Relaxed structures: Fm-3m Pd(110) on P-4m2 InGaP2(112) [zincblende (110)]

4 cells of Pd(110) on 1 of InGaP2(112), with [1-10] along [1-10]; the film is strained by +2.9% and +2.2% in the plane and −2.0% along its normal. The learned potential PET-MAD placed the film on the substrate, for up to three pairs of terminations. DFT then relaxed up to 6 Å on each side of the interface, with the rest of the substrate held and the rest of the film rigid, and the same atoms of each slab alone.

The interface (Ga11In11P22Pd36), relaxed in r2SCAN+rVV10:
80
Lattice="5.6352 0 0 0 8.0219 0 0 0 46.08" pbc="T T F"
P 4.179 1.657 6.923
P 3.953 5.893 7.079
In 5.257 3.819 7.587
Ga 5.234 7.747 7.652
In 2.818 1.778 9.1
P 1.402 7.706 9.142
Ga 2.808 5.791 9.175
P 1.413 3.874 9.32
P 4.22 5.732 11.123
Ga 5.616 3.798 11.244
In 5.619 7.838 11.248
P 4.183 1.892 11.272
P 1.409 3.742 13.138
Ga 2.818 1.822 13.223
In 2.818 5.833 13.223
P 1.409 7.925 13.308
P 4.226 1.762 15.143
In 0 3.854 15.228
Ga 0 7.865 15.228
P 4.226 5.945 15.313
P 1.409 7.805 17.149
In 2.818 1.875 17.234
Ga 2.818 5.886 17.234
P 1.409 3.966 17.319
Ga 0 3.906 19.239
P 4.226 5.826 19.154
In 0 7.917 19.239
P 4.226 1.987 19.324
Ga 2.818 1.927 21.244
P 1.409 3.846 21.159
In 2.818 5.938 21.244
P 1.409 0.007 21.329
Ga 5.557 7.97 23.144
P 4.199 1.859 23.219
In 0.031 3.912 23.277
P 4.266 6.017 23.333
P 1.351 7.932 24.964
Ga 2.845 6.141 25.225
P 1.57 4.1 25.268
In 2.878 1.918 25.42
In 0.569 7.353 27.251
Ga 0.851 3.434 27.419
P 3.539 6.996 27.505
P 3.9 3.216 27.701
Pd 2.496 1.265 28.18
Pd 5.259 1.481 28.503
Pd 2.22 5.321 28.472
Pd 4.998 5.267 28.467
Pd 3.737 7.39 29.821
Pd 0.937 3.353 29.904
Pd 0.92 7.378 29.87
Pd 3.687 3.325 29.952
Pd 2.318 1.324 31.219
Pd 5.144 1.331 31.265
Pd 2.324 5.362 31.26
Pd 5.144 5.364 31.255
Pd 0.923 3.348 32.584
Pd 3.741 3.334 32.592
Pd 0.922 7.364 32.576
Pd 3.74 7.35 32.555
Pd 2.335 1.34 33.945
Pd 5.153 1.34 33.945
Pd 2.335 5.351 33.945
Pd 5.153 5.351 33.945
Pd 0.928 3.346 35.259
Pd 3.745 3.346 35.259
Pd 0.928 7.357 35.259
Pd 3.745 7.357 35.259
Pd 2.343 1.342 36.592
Pd 5.16 1.342 36.592
Pd 2.343 5.353 36.592
Pd 5.16 5.353 36.592
Pd 0.934 3.345 37.989
Pd 3.752 3.345 37.989
Pd 0.934 7.356 37.989
Pd 3.752 7.356 37.989
Pd 2.342 1.338 39.198
Pd 5.16 1.338 39.198
Pd 2.342 5.349 39.198
Pd 5.16 5.349 39.198

The strained slab of Fm-3m Pd(110) alone (Pd36), relaxed in r2SCAN+rVV10:
36
Lattice="5.6352 0 0 0 8.0219 0 0 0 24" pbc="T T F"
Pd 2.336 1.34 6.759
Pd 5.154 1.339 6.76
Pd 2.335 5.351 6.759
Pd 5.154 5.351 6.759
Pd 0.925 3.345 7.932
Pd 3.742 3.345 7.931
Pd 0.925 7.356 7.932
Pd 3.743 7.356 7.931
Pd 2.33 1.337 9.349
Pd 5.147 1.339 9.349
Pd 2.33 5.35 9.349
Pd 5.147 5.348 9.349
Pd 0.92 3.342 10.668
Pd 3.736 3.342 10.668
Pd 0.919 7.353 10.668
Pd 3.737 7.353 10.668
Pd 2.329 1.335 12.01
Pd 5.146 1.335 12.01
Pd 2.329 5.346 12.01
Pd 5.146 5.346 12.01
Pd 0.921 3.342 13.325
Pd 3.739 3.342 13.325
Pd 0.921 7.353 13.325
Pd 3.739 7.353 13.325
Pd 2.336 1.338 14.658
Pd 5.154 1.338 14.658
Pd 2.336 5.348 14.658
Pd 5.154 5.348 14.658
Pd 0.927 3.341 16.055
Pd 3.745 3.341 16.055
Pd 0.927 7.352 16.055
Pd 3.745 7.352 16.055
Pd 2.336 1.334 17.264
Pd 5.153 1.334 17.264
Pd 2.336 5.345 17.264
Pd 5.153 5.345 17.264
